Relaxed crystal structures

BaSr3P2Br2 (Cm), relaxed in r2SCAN:
{"group": "Cm", "cell": {"a": 15.272, "b": 4.523, "c": 7.845, "beta": 99.89}, "sites": [["Ba", "2a", 0, 0, 0], ["Sr", "2a", 0.2151, 0, 0.7374], ["Sr", "2a", 0.5091, 0, 0.5047], ["Sr", "2a", 0.7127, 0, 0.2401], ["P", "2a", 0.1108, 0, 0.375], ["P", "2a", 0.6142, 0, 0.8685], ["Br", "2a", 0.3533, 0, 0.1331], ["Br", "2a", 0.8578, 0, 0.6075]]}

Ba3P4 (Fdd2), relaxed in r2SCAN:
{"group": "Fdd2", "cell": {"a": 14.937, "b": 18.34, "c": 6.214}, "sites": [["Ba", "8a", 0, 0, 0], ["Ba", "16b", -0.0048, 0.1688, 0.5045], ["P", "16b", 0.0774, 0.003, 0.4927], ["P", "16b", 0.1527, 0.0759, 0.2696]]}
